Relaxed surfaces of K3Ca2TaO6 (C2/m)

Miller indices refer to the conventional cell with roughly a = 5.8 Å, b = 10.1 Å, c = 6.5 Å, beta = 107.5°. A slab's termination, or an adsorbate's site, needn't be the most stable one. Unless it was free, the lattice is the bulk crystal's, which may come from another functional.

A (131) slab (10 Ca, 15 K, 30 O and 5 Ta atoms), relaxed in r2SCAN:
60
Lattice="7.9687 0 0 3.7171 9.1551 0 0 0 26.2424" pbc="T T F"
K 9.463 4.383 7.693
K 2.878 1.343 7.971
O 8.257 1.991 8.004
K 8.008 7.441 7.998
O 6.532 5.211 8.12
O 5.355 7.754 8.163
Ca 6.211 2.873 8.259
O 4.08 4.052 8.305
O 2.891 6.614 8.302
Ca 11.328 9.006 8.258
Ta 4.755 5.926 8.515
O 5.4 0.654 8.623
O 4.756 5.915 10.392
O 6.024 2.576 10.55
Ta 5.391 0.653 10.623
K 8.708 2.187 10.603
K 7.356 5.209 10.645
O 10.987 9.047 10.554
O 3.504 1.381 10.734
Ca 3.924 3.637 10.664
Ca 10.45 6.766 10.672
O 8.435 7.891 10.736
K 5.843 8.362 10.724
O 9.802 4.562 11.107
O 5.426 0.667 12.664
O 3.743 3.832 13.013
O 10.473 6.495 13.005
K 0 0 13.121
Ca 3.283 1.517 13.125
K 6.532 3.06 13.105
Ta 1.859 4.578 13.121
K 5.154 6.095 13.138
Ca 8.403 7.638 13.117
O 1.213 2.66 13.238
O 7.943 5.323 13.229
O 6.26 8.488 13.578
O 1.884 4.593 15.135
K 5.843 0.793 15.518
O 3.25 1.264 15.506
O 8.181 7.774 15.508
Ca 1.236 2.389 15.57
K 4.33 3.946 15.598
Ca 7.762 5.518 15.579
K 2.978 6.968 15.64
Ta 6.295 8.502 15.62
O 0.699 0.108 15.689
O 5.662 6.579 15.693
O 6.93 3.24 15.85
O 6.286 8.501 17.619
Ta 6.931 3.229 17.728
O 8.795 2.541 17.94
O 7.605 5.103 17.937
Ca 0.357 0.149 17.984
Ca 5.475 6.282 17.983
O 6.331 1.401 18.079
O 5.154 3.944 18.122
K 3.678 1.714 18.245
O 3.428 7.164 18.238
K 8.808 7.812 18.272
K 2.223 4.772 18.549

A (10-1) slab (10 Ca, 15 K, 30 O and 5 Ta atoms), relaxed in r2SCAN:
60
Lattice="7.2259 0 0 0 10.0839 0 0 0 26.2605" pbc="T T F"
K 1.492 5.042 7.76
O 3.604 0 8.028
K 1.528 1.664 7.975
K 1.528 8.419 7.975
O 3.776 3.639 8.143
O 3.776 6.444 8.143
Ca 5.083 1.664 8.264
O 6.492 3.635 8.317
O 6.492 6.449 8.317
Ca 5.083 8.42 8.264
Ta 5.085 5.042 8.526
O 6.752 0 8.627
O 5.09 5.042 10.403
K 3.142 0 10.644
Ta 6.761 0 10.628
O 5.373 1.479 10.559
O 5.373 8.605 10.559
O 0.938 1.461 10.74
K 3.034 3.269 10.668
Ca 6.811 3.323 10.676
K 3.034 6.814 10.668
Ca 6.811 6.761 10.676
O 0.938 8.623 10.74
O 1.125 5.042 11.114
O 6.72 0 12.664
O 6.919 3.572 13.015
O 6.919 6.512 13.015
Ca 1.085 1.656 13.13
K 4.698 1.698 13.13
Ta 1.085 5.042 13.13
K 4.698 5.042 13.13
Ca 1.085 8.428 13.13
K 4.698 8.386 13.13
O 2.478 3.572 13.245
O 2.478 6.512 13.245
O 2.676 0 13.596
O 1.045 5.042 15.147
O 1.232 1.461 15.52
O 1.232 8.623 15.52
Ta 2.635 0 15.632
K 6.255 0 15.616
Ca 2.586 3.323 15.585
K 6.362 3.269 15.593
Ca 2.586 6.761 15.585
K 6.362 6.814 15.593
O 4.023 1.479 15.702
O 4.023 8.605 15.702
O 4.306 5.042 15.858
O 2.644 0 17.634
Ta 4.311 5.042 17.734
O 2.904 3.635 17.943
O 2.904 6.449 17.943
Ca 4.313 1.664 17.997
Ca 4.313 8.42 17.997
O 5.62 3.639 18.117
O 5.62 6.444 18.117
O 5.793 0 18.232
K 0.642 1.664 18.285
K 0.642 8.419 18.285
K 0.678 5.042 18.501

A (001) slab (8 Ca, 12 K, 24 O and 4 Ta atoms), relaxed in r2SCAN:
48
Lattice="5.8298 0 0 0 10.0839 0 0 0 27.749" pbc="T T F"
K 4.944 5.142 7.877
K 2.918 1.879 8.113
K 5.691 9.792 8.067
O 1.077 1.34 9.634
O 3.65 10.07 9.649
O 4.001 3.518 9.711
O 1.081 8.564 9.718
O 0.657 4.929 9.768
O 4.054 6.393 9.771
Ca 1.939 6.63 10.631
Ca 4.877 1.632 10.835
Ca 1.911 3.319 10.805
Ca 4.845 8.292 10.797
Ta 1.95 9.987 10.815
Ta 4.844 4.97 10.945
O 2.778 1.39 11.91
O 2.803 8.545 11.893
O 0.278 10.018 11.937
O 5.689 3.484 12.02
O 3.138 4.953 11.991
O 5.702 6.426 11.999
K 0.988 8.265 13.816
K 1.003 1.649 13.862
K 3.862 3.223 13.933
K 0.986 4.973 13.898
K 3.847 6.691 13.887
K 3.863 10.015 13.851
O 4.977 1.384 15.75
O 4.99 8.526 15.729
O 4.571 4.976 15.812
O 2.071 6.432 15.839
O 1.711 9.994 15.758
O 2.047 3.503 15.856
Ta 0.005 10.012 16.804
Ta 2.9 4.945 16.934
Ca 5.803 6.674 16.914
Ca 2.938 8.361 16.944
Ca 0.004 3.25 16.952
Ca 2.91 1.588 17.118
O 0.795 1.351 17.978
O 3.769 3.522 18.031
O 0.848 8.56 18.038
O 4.193 9.971 17.981
O 1.199 5.028 18.1
O 3.772 6.382 18.115
K 1.932 6.921 19.636
K 4.988 4.75 19.682
K 5.735 0.1 19.872
